Relaxed structures: P-3m1 CaCd2As2(0001) on Fm-3m Cs2TeBr6(111)

3 cells of CaCd2As2(0001) on 1 of Cs2TeBr6(111), with [01-10] along [10-1]; the film is strained by +1.0% and +1.0% in the plane and −0.6% along its normal. The learned potential PET-MAD placed the film on the substrate, for up to three pairs of terminations. DFT then relaxed up to 6 Å on each side of the interface, with the rest of the substrate held and the rest of the film rigid, and the same atoms of each slab alone.

The interface (24 As, 18 Br, 12 Ca, 24 Cd, 6 Cs and 3 Te atoms), relaxed in r2SCAN+rVV10:
87
Lattice="7.692 0 0 -3.846 6.6614 0 0 0 60.48" pbc="T T F"
Br -1.913 3.342 7.924
Br 1.911 3.341 7.925
Br -0.002 6.653 7.914
Cs 0.005 0.001 8.073
Te 3.848 2.221 9.452
Br 1.94 1.119 11.059
Br 5.75 1.124 11.056
Cs 0.004 4.444 11.1
Br 3.847 4.417 11.06
Br 0 2.224 14.238
Cs 3.846 2.22 14.235
Br -1.92 5.549 14.238
Br 1.92 5.549 14.238
Te 0 4.441 15.805
Cs 0 0 17.376
Br -1.92 3.333 17.373
Br 1.92 3.333 17.373
Br 0 6.658 17.373
Br 1.936 1.052 20.505
Br 5.839 1.141 20.509
Cs 0.011 4.442 20.48
Br 3.804 4.474 20.505
Te 0.017 0.002 22.143
Cs 3.865 2.222 23.341
Br 0.106 2.264 23.718
Br -1.908 5.456 23.71
Br 1.862 5.599 23.716
Cd 1.264 2.181 26.533
Cd -2.53 4.499 26.53
Cd 1.375 6.628 26.529
As 3.882 2.215 27.058
As 0.036 4.436 27.201
As -3.81 6.656 27.358
Ca 2.608 0.008 28.953
Ca -1.26 2.214 28.953
Ca 2.609 4.423 28.953
As 1.319 2.217 30.638
As -2.525 4.434 30.638
As 1.317 6.654 30.638
Cd 3.883 2.215 31.546
Cd 0.037 4.435 31.546
Cd -3.809 6.656 31.546
Cd 1.321 2.214 33.449
Cd -2.525 4.435 33.449
Cd 1.321 6.655 33.449
As 3.884 2.214 34.376
As 0.038 4.435 34.376
As -3.808 6.655 34.376
Ca -1.244 2.214 36.054
Ca 2.602 4.435 36.054
Ca -1.244 6.655 36.054
As 1.321 2.215 37.731
As -2.525 4.435 37.731
As 1.321 6.656 37.731
Cd 3.883 2.215 38.657
Cd 0.037 4.435 38.657
Cd -3.809 6.656 38.657
Cd 1.321 2.214 40.561
Cd -2.525 4.435 40.561
Cd 1.321 6.655 40.561
As 3.884 2.214 41.488
As 0.038 4.435 41.488
As -3.808 6.655 41.488
Ca -1.244 2.214 43.165
Ca 2.602 4.435 43.165
Ca -1.244 6.655 43.165
As 1.321 2.215 44.843
As -2.525 4.435 44.843
As 1.321 6.656 44.843
Cd 3.883 2.215 45.769
Cd 0.037 4.435 45.769
Cd -3.809 6.656 45.769
Cd 1.321 2.214 47.672
Cd -2.525 4.435 47.672
Cd 1.321 6.655 47.672
As 3.883 2.215 48.572
As 0.037 4.435 48.572
As -3.809 6.656 48.572
Ca -1.242 2.219 50.242
Ca 2.604 4.439 50.242
Ca -1.242 6.66 50.242
As 1.314 2.213 52.036
As -2.532 4.434 52.036
As 1.314 6.654 52.036
Cd 3.879 2.213 52.585
Cd 0.033 4.434 52.585
Cd -3.813 6.654 52.585

The strained slab of P-3m1 CaCd2As2(0001) alone (24 As, 12 Ca and 24 Cd atoms), relaxed in r2SCAN+rVV10:
60
Lattice="7.692 0 0 -3.846 6.6614 0 0 0 40.32" pbc="T T F"
Cd 1.324 2.213 7.185
Cd -2.522 4.434 7.185
Cd 1.324 6.654 7.185
As 3.887 2.213 7.733
As 0.041 4.434 7.733
As -3.805 6.654 7.733
Ca -1.241 2.211 9.525
Ca 2.605 4.431 9.525
Ca -1.241 6.652 9.525
As 1.324 2.212 11.196
As -2.522 4.432 11.196
As 1.324 6.653 11.196
Cd 3.889 2.212 12.096
Cd 0.043 4.432 12.096
Cd -3.803 6.653 12.096
Cd 1.326 2.211 13.999
Cd -2.52 4.432 13.999
Cd 1.326 6.652 13.999
As 3.89 2.211 14.926
As 0.044 4.432 14.926
As -3.802 6.652 14.926
Ca -1.238 2.211 16.604
Ca 2.608 4.432 16.604
Ca -1.238 6.652 16.604
As 1.327 2.212 18.281
As -2.519 4.432 18.281
As 1.327 6.653 18.281
Cd 3.889 2.212 19.208
Cd 0.043 4.432 19.208
Cd -3.803 6.653 19.208
Cd 1.326 2.211 21.111
Cd -2.52 4.432 21.111
Cd 1.326 6.652 21.111
As 3.89 2.211 22.038
As 0.044 4.432 22.038
As -3.802 6.652 22.038
Ca -1.238 2.211 23.715
Ca 2.608 4.432 23.715
Ca -1.238 6.652 23.715
As 1.327 2.212 25.393
As -2.519 4.432 25.393
As 1.327 6.653 25.393
Cd 3.889 2.212 26.319
Cd 0.043 4.432 26.319
Cd -3.803 6.653 26.319
Cd 1.326 2.211 28.223
Cd -2.52 4.432 28.223
Cd 1.326 6.652 28.223
As 3.889 2.212 29.122
As 0.043 4.432 29.122
As -3.803 6.653 29.122
Ca -1.236 2.216 30.792
Ca 2.61 4.436 30.792
Ca -1.236 6.657 30.792
As 1.32 2.21 32.586
As -2.526 4.431 32.586
As 1.32 6.651 32.586
Cd 3.884 2.211 33.135
Cd 0.038 4.431 33.135
Cd -3.808 6.651 33.135
